Relaxed structures from a DFT study of a neutral Ge atom on Si's site in Cl-covered Si(001)-2×1

They can include metastable forms and reference structures, such as a clean host or a free molecule. Learned potentials proposed many of the starting structures, and made any amorphous part.

A slab (Cl16GeH32Si223), relaxed in r2SCAN+rVV10 with the first 64 atoms held:
272
Lattice="15.3748 0 0 0 15.3748 0 0 0 32.5" pbc="T T F"
H 1.133 1.922 6
H 2.711 1.922 6
H 4.977 1.922 6
H 6.554 1.922 6
H 8.82 1.922 6
H 10.398 1.922 6
H 12.664 1.922 6
H 14.242 1.922 6
H 1.133 5.766 6
H 2.711 5.766 6
H 4.977 5.766 6
H 6.554 5.766 6
H 8.82 5.766 6
H 10.398 5.766 6
H 12.664 5.766 6
H 14.242 5.766 6
H 1.133 9.609 6
H 2.711 9.609 6
H 4.977 9.609 6
H 6.554 9.609 6
H 8.82 9.609 6
H 10.398 9.609 6
H 12.664 9.609 6
H 14.242 9.609 6
H 1.133 13.453 6
H 2.711 13.453 6
H 4.977 13.453 6
H 6.554 13.453 6
H 8.82 13.453 6
H 10.398 13.453 6
H 12.664 13.453 6
H 14.242 13.453 6
Si 0 1.922 6.968
Si 3.844 1.922 6.968
Si 7.687 1.922 6.968
Si 11.531 1.922 6.968
Si 0 5.766 6.968
Si 3.844 5.766 6.968
Si 7.687 5.766 6.968
Si 11.531 5.766 6.968
Si 0 9.609 6.968
Si 3.844 9.609 6.968
Si 7.687 9.609 6.968
Si 11.531 9.609 6.968
Si 0 13.453 6.968
Si 3.844 13.453 6.968
Si 7.687 13.453 6.968
Si 11.531 13.453 6.968
Si 0 0 8.327
Si 3.844 0 8.327
Si 7.687 0 8.327
Si 11.531 0 8.327
Si 0 3.844 8.327
Si 3.844 3.844 8.327
Si 7.687 3.844 8.327
Si 11.531 3.844 8.327
Si 0 7.687 8.327
Si 3.844 7.687 8.327
Si 7.687 7.687 8.327
Si 11.531 7.687 8.327
Si 0 11.531 8.327
Si 3.844 11.531 8.327
Si 7.687 11.531 8.327
Si 11.531 11.531 8.327
Si 1.922 -0.001 9.681
Si 5.766 0 9.687
Si 9.609 0 9.682
Si 13.453 -0.001 9.687
Si 1.922 3.844 9.681
Si 5.766 3.844 9.687
Si 9.609 3.844 9.682
Si 13.453 3.844 9.687
Si 1.922 7.688 9.681
Si 5.766 7.688 9.687
Si 9.609 7.688 9.682
Si 13.453 7.688 9.687
Si 1.921 11.532 9.681
Si 5.766 11.531 9.687
Si 9.609 11.531 9.682
Si 13.453 11.532 9.687
Si 1.921 1.921 11.036
Si 5.766 1.922 11.048
Si 9.609 1.922 11.038
Si 13.454 1.921 11.047
Si 1.922 5.766 11.037
Si 5.765 5.766 11.048
Si 9.609 5.766 11.038
Si 13.453 5.766 11.048
Si 1.921 9.61 11.036
Si 5.766 9.609 11.048
Si 9.609 9.61 11.038
Si 13.454 9.61 11.047
Si 1.922 13.453 11.038
Si 5.766 13.453 11.049
Si 9.609 13.453 11.038
Si 13.453 13.453 11.049
Si 0.007 1.921 12.402
Si 3.836 1.92 12.399
Si 7.694 1.922 12.402
Si 11.527 1.92 12.399
Si 0.007 5.765 12.402
Si 3.837 5.766 12.401
Si 7.694 5.765 12.401
Si 11.525 5.766 12.401
Si 0.006 9.609 12.402
Si 3.836 9.612 12.399
Si 7.694 9.609 12.402
Si 11.527 9.612 12.399
Si 0.007 13.453 12.402
Si 3.837 13.453 12.402
Si 7.694 13.453 12.403
Si 11.525 13.453 12.402
Si 0.01 -0.001 13.762
Si 3.834 0.001 13.762
Si 7.697 0 13.762
Si 11.521 0 13.761
Si 0.01 3.843 13.761
Si 3.831 3.841 13.757
Si 7.697 3.844 13.761
Si 11.524 3.841 13.757
Si 0.01 7.687 13.761
Si 3.831 7.691 13.757
Si 7.697 7.687 13.761
Si 11.524 7.691 13.757
Si 0.01 11.531 13.762
Si 3.834 11.532 13.762
Si 7.697 11.531 13.762
Si 11.521 11.532 13.762
Si 1.922 0 15.142
Si 5.765 0 15.101
Si 9.609 0 15.142
Si 13.453 0 15.1
Si 1.922 3.843 15.141
Si 5.761 3.84 15.094
Si 9.614 3.84 15.136
Si 13.453 3.843 15.1
Si 1.922 7.688 15.141
Si 5.761 7.691 15.094
Si 9.614 7.691 15.136
Si 13.453 7.688 15.1
Si 1.922 11.531 15.142
Si 5.766 11.531 15.101
Si 9.609 11.531 15.142
Si 13.453 11.531 15.1
Si 5.738 5.766 16.431
Si 1.922 1.922 16.51
Si 5.765 1.922 16.452
Si 9.61 1.922 16.51
Si 13.453 1.922 16.451
Si 1.918 5.766 16.509
Si 9.636 5.766 16.49
Si 13.457 5.766 16.45
Si 1.922 9.609 16.51
Si 5.765 9.609 16.452
Si 9.61 9.609 16.51
Si 13.453 9.609 16.451
Si 1.922 13.453 16.51
Si 5.766 13.453 16.452
Si 9.609 13.453 16.51
Si 13.453 13.453 16.451
Si 3.874 1.921 17.84
Si 7.656 1.915 17.841
Si 11.562 1.921 17.84
Si 15.344 1.922 17.84
Si 3.868 5.765 17.84
Ge 7.656 5.766 17.84
Si 11.569 5.765 17.84
Si 15.344 5.766 17.84
Si 3.874 9.61 17.84
Si 7.657 9.617 17.841
Si 11.562 9.61 17.84
Si 15.344 9.61 17.84
Si 3.875 13.453 17.84
Si 7.657 13.453 17.84
Si 11.562 13.453 17.84
Si 15.344 13.453 17.84
Si 3.889 0 19.2
Si 11.576 0 19.199
Si 15.33 0 19.2
Si 3.89 3.843 19.199
Si 7.643 3.817 19.22
Si 11.576 3.843 19.199
Si 15.33 3.843 19.2
Si 3.89 7.688 19.199
Si 7.643 7.715 19.22
Si 11.576 7.688 19.199
Si 15.33 7.688 19.2
Si 3.889 11.532 19.2
Si 7.642 11.535 19.201
Si 11.576 11.531 19.2
Si 15.33 11.531 19.2
Si 7.642 15.371 19.201
Si 1.922 0 20.465
Si 9.61 0 20.466
Si 1.923 3.843 20.465
Si 9.614 3.839 20.472
Si 1.923 7.688 20.465
Si 9.613 7.692 20.472
Si 1.922 11.532 20.465
Si 9.61 11.532 20.466
Si 13.453 0 20.648
Si 13.453 3.843 20.648
Si 13.453 7.688 20.648
Si 13.453 11.531 20.648
Si 5.765 0 20.65
Si 5.762 3.839 20.655
Si 5.762 7.692 20.656
Si 5.765 11.532 20.65
Si 1.923 1.922 21.793
Si 9.613 1.918 21.799
Si 1.923 5.766 21.792
Si 9.609 5.766 21.793
Si 1.923 9.61 21.793
Si 9.614 9.613 21.798
Si 1.922 13.453 21.793
Si 9.61 13.453 21.794
Si 5.763 1.919 22.048
Si 13.453 1.921 22.042
Si 5.767 5.766 22.043
Si 13.453 5.766 22.041
Si 5.763 9.613 22.048
Si 13.453 9.61 22.042
Si 5.765 13.453 22.044
Si 13.452 13.453 22.041
Si 0.097 1.922 23.282
Si 3.745 1.92 23.287
Si 7.785 1.921 23.285
Si 11.438 1.919 23.288
Si 0.097 5.766 23.281
Si 3.747 5.766 23.283
Si 7.784 5.766 23.284
Si 11.435 5.766 23.283
Si 0.097 9.609 23.282
Si 3.745 9.612 23.287
Si 7.785 9.611 23.285
Si 11.438 9.612 23.288
Si 0.095 13.453 23.282
Si 3.746 13.453 23.285
Si 7.785 13.453 23.284
Si 11.435 13.453 23.284
Si 0.711 -0.001 24.497
Si 3.127 -0.001 24.5
Si 8.402 0 24.499
Si 10.819 -0.001 24.501
Si 0.713 3.844 24.496
Si 3.13 3.844 24.498
Si 8.402 3.843 24.498
Si 10.819 3.844 24.498
Si 0.713 7.687 24.496
Si 3.13 7.687 24.498
Si 8.402 7.688 24.498
Si 10.819 7.688 24.498
Si 0.711 11.532 24.497
Si 3.127 11.532 24.5
Si 8.402 11.532 24.499
Si 10.819 11.533 24.502
Cl 0.001 0 26.429
Cl 3.833 -0.001 26.434
Cl 0.006 3.844 26.429
Cl 3.836 3.845 26.432
Cl 7.695 3.844 26.431
Cl 11.524 3.845 26.431
Cl 0.005 7.687 26.429
Cl 3.837 7.687 26.431
Cl 7.696 7.687 26.431
Cl 11.525 7.686 26.432
Cl 0.001 11.531 26.429
Cl 3.832 11.533 26.434
Cl 7.693 11.533 26.432
Cl 11.524 11.535 26.436
Cl 7.693 15.373 26.432
Cl 11.523 15.37 26.436

A slab (Cl16GeH32Si223), relaxed in r2SCAN+rVV10 with the first 64 atoms held:
272
Lattice="15.3748 0 0 0 15.3748 0 0 0 32.5" pbc="T T F"
H 1.133 1.922 6
H 2.711 1.922 6
H 4.977 1.922 6
H 6.554 1.922 6
H 8.82 1.922 6
H 10.398 1.922 6
H 12.664 1.922 6
H 14.242 1.922 6
H 1.133 5.766 6
H 2.711 5.766 6
H 4.977 5.766 6
H 6.554 5.766 6
H 8.82 5.766 6
H 10.398 5.766 6
H 12.664 5.766 6
H 14.242 5.766 6
H 1.133 9.609 6
H 2.711 9.609 6
H 4.977 9.609 6
H 6.554 9.609 6
H 8.82 9.609 6
H 10.398 9.609 6
H 12.664 9.609 6
H 14.242 9.609 6
H 1.133 13.453 6
H 2.711 13.453 6
H 4.977 13.453 6
H 6.554 13.453 6
H 8.82 13.453 6
H 10.398 13.453 6
H 12.664 13.453 6
H 14.242 13.453 6
Si 0 1.922 6.968
Si 3.844 1.922 6.968
Si 7.687 1.922 6.968
Si 11.531 1.922 6.968
Si 0 5.766 6.968
Si 3.844 5.766 6.968
Si 7.687 5.766 6.968
Si 11.531 5.766 6.968
Si 0 9.609 6.968
Si 3.844 9.609 6.968
Si 7.687 9.609 6.968
Si 11.531 9.609 6.968
Si 0 13.453 6.968
Si 3.844 13.453 6.968
Si 7.687 13.453 6.968
Si 11.531 13.453 6.968
Si 0 0 8.327
Si 3.844 0 8.327
Si 7.687 0 8.327
Si 11.531 0 8.327
Si 0 3.844 8.327
Si 3.844 3.844 8.327
Si 7.687 3.844 8.327
Si 11.531 3.844 8.327
Si 0 7.687 8.327
Si 3.844 7.687 8.327
Si 7.687 7.687 8.327
Si 11.531 7.687 8.327
Si 0 11.531 8.327
Si 3.844 11.531 8.327
Si 7.687 11.531 8.327
Si 11.531 11.531 8.327
Si 1.922 0 9.682
Si 5.765 0 9.688
Si 9.609 0 9.682
Si 13.453 0 9.688
Si 1.922 3.844 9.682
Si 5.764 3.841 9.685
Si 9.611 3.841 9.68
Si 13.453 3.844 9.688
Si 1.922 7.687 9.682
Si 5.766 7.687 9.688
Si 9.609 7.687 9.682
Si 13.453 7.687 9.688
Si 1.922 11.531 9.682
Si 5.764 11.534 9.685
Si 9.611 11.534 9.68
Si 13.453 11.531 9.688
Si 1.922 1.922 11.038
Si 5.765 1.921 11.049
Si 9.609 1.921 11.039
Si 13.453 1.922 11.049
Si 1.922 5.766 11.039
Si 5.762 5.762 11.044
Si 9.613 5.762 11.034
Si 13.453 5.766 11.049
Si 1.922 9.609 11.039
Si 5.762 9.613 11.044
Si 9.613 9.613 11.034
Si 13.453 9.609 11.049
Si 1.922 13.453 11.038
Si 5.765 13.454 11.049
Si 9.609 13.454 11.039
Si 13.453 13.453 11.049
Si 0.006 1.921 12.403
Si 3.837 1.922 12.403
Si 7.694 1.918 12.403
Si 11.525 1.922 12.403
Si 7.694 5.739 12.385
Si 0.006 5.765 12.403
Si 3.837 5.765 12.404
Si 11.525 5.766 12.404
Si 0.006 9.609 12.403
Si 3.837 9.61 12.404
Si 7.694 9.635 12.385
Si 11.525 9.61 12.404
Si 0.006 13.453 12.403
Si 3.837 13.454 12.403
Si 7.694 13.456 12.403
Si 11.525 13.453 12.403
Si 0.01 0 13.762
Si 3.834 0.001 13.762
Si 7.697 0 13.764
Si 11.521 0 13.763
Si 0.01 3.843 13.762
Si 3.833 3.844 13.763
Si 7.697 3.837 13.762
Si 11.522 3.844 13.763
Si 0.01 7.687 13.763
Si 3.827 7.688 13.763
Ge 7.698 7.687 13.765
Si 11.528 7.688 13.764
Si 0.01 11.531 13.763
Si 3.833 11.532 13.763
Si 7.697 11.537 13.763
Si 11.522 11.532 13.763
Si 1.922 0 15.143
Si 5.765 0 15.102
Si 9.61 0 15.143
Si 13.453 0 15.101
Si 1.922 3.844 15.143
Si 5.765 3.844 15.101
Si 9.61 3.844 15.142
Si 13.453 3.844 15.102
Si 1.918 7.687 15.144
Si 5.738 7.688 15.122
Si 13.457 7.687 15.103
Si 1.921 11.531 15.143
Si 5.765 11.531 15.101
Si 9.61 11.531 15.143
Si 13.453 11.531 15.102
Si 9.637 7.687 15.164
Si 1.922 1.922 16.511
Si 5.765 1.922 16.453
Si 9.61 1.922 16.511
Si 13.453 1.922 16.453
Si 1.922 5.765 16.512
Si 5.761 5.762 16.459
Si 9.614 5.762 16.518
Si 13.454 5.765 16.453
Si 1.921 9.61 16.512
Si 5.761 9.613 16.459
Si 9.614 9.613 16.518
Si 13.454 9.61 16.453
Si 1.922 13.453 16.511
Si 5.765 13.453 16.453
Si 9.61 13.453 16.511
Si 13.453 13.453 16.453
Si 3.874 1.922 17.841
Si 7.657 1.922 17.84
Si 11.562 1.922 17.841
Si 15.344 1.922 17.841
Si 3.871 5.762 17.846
Si 7.657 5.766 17.841
Si 11.566 5.762 17.846
Si 15.344 5.765 17.842
Si 3.871 9.612 17.846
Si 7.657 9.609 17.841
Si 11.566 9.612 17.846
Si 15.344 9.61 17.842
Si 3.874 13.453 17.841
Si 7.656 13.453 17.84
Si 11.562 13.453 17.841
Si 15.344 13.453 17.841
Si 3.888 0 19.201
Si 7.642 0 19.2
Si 11.576 0 19.201
Si 15.33 0 19.201
Si 3.887 3.841 19.204
Si 7.643 3.844 19.2
Si 11.579 3.841 19.204
Si 15.33 3.843 19.202
Si 3.888 7.687 19.202
Si 7.643 7.688 19.201
Si 11.577 7.687 19.202
Si 15.33 7.687 19.201
Si 3.887 11.534 19.204
Si 7.642 11.531 19.2
Si 11.579 11.533 19.204
Si 15.33 11.532 19.202
Si 1.922 0 20.467
Si 9.609 0 20.466
Si 1.92 3.842 20.469
Si 9.609 3.843 20.466
Si 1.921 7.687 20.467
Si 9.61 7.687 20.466
Si 1.92 11.533 20.469
Si 9.609 11.531 20.466
Si 5.766 0 20.649
Si 5.766 3.843 20.65
Si 5.765 7.687 20.65
Si 13.453 0 20.65
Si 13.455 3.842 20.653
Si 13.454 7.687 20.651
Si 5.766 11.532 20.65
Si 13.455 11.533 20.653
Si 1.921 1.921 21.796
Si 9.609 1.921 21.794
Si 1.922 5.765 21.795
Si 9.61 5.765 21.794
Si 1.921 9.61 21.795
Si 9.61 9.609 21.794
Si 1.921 13.454 21.796
Si 9.609 13.453 21.794
Si 5.766 1.922 22.043
Si 13.454 1.921 22.045
Si 5.766 5.765 22.043
Si 13.454 5.765 22.044
Si 5.766 9.609 22.043
Si 13.454 9.609 22.044
Si 5.766 13.453 22.043
Si 13.454 13.454 22.045
Si 0.097 1.92 23.287
Si 3.748 1.922 23.284
Si 7.784 1.922 23.284
Si 11.435 1.921 23.284
Si 0.097 5.765 23.285
Si 3.747 5.766 23.284
Si 7.784 5.766 23.283
Si 11.435 5.766 23.283
Si 0.097 9.609 23.285
Si 3.747 9.609 23.284
Si 7.784 9.61 23.283
Si 11.435 9.609 23.283
Si 0.097 13.454 23.287
Si 3.748 13.453 23.284
Si 7.784 13.453 23.284
Si 11.434 13.453 23.283
Si 0.715 0 24.502
Si 3.132 0 24.499
Si 8.401 0 24.498
Si 10.818 0 24.498
Si 0.715 3.844 24.499
Si 3.131 3.844 24.498
Si 8.401 3.844 24.498
Si 10.818 3.844 24.497
Si 0.715 7.687 24.499
Si 3.131 7.687 24.498
Si 8.402 7.688 24.497
Si 10.818 7.688 24.498
Si 0.714 11.531 24.499
Si 3.131 11.531 24.498
Si 8.401 11.531 24.498
Si 10.818 11.531 24.498
Cl 0.011 0 26.436
Cl 3.841 0 26.432
Cl 7.695 0 26.432
Cl 11.526 0 26.431
Cl 0.01 3.844 26.433
Cl 3.839 3.844 26.432
Cl 7.694 3.844 26.431
Cl 11.525 3.843 26.431
Cl 0.008 7.687 26.433
Cl 3.84 7.688 26.431
Cl 7.696 7.687 26.431
Cl 11.525 7.687 26.431
Cl 0.009 11.531 26.433
Cl 3.838 11.531 26.431
Cl 7.695 11.531 26.431
Cl 11.526 11.531 26.431
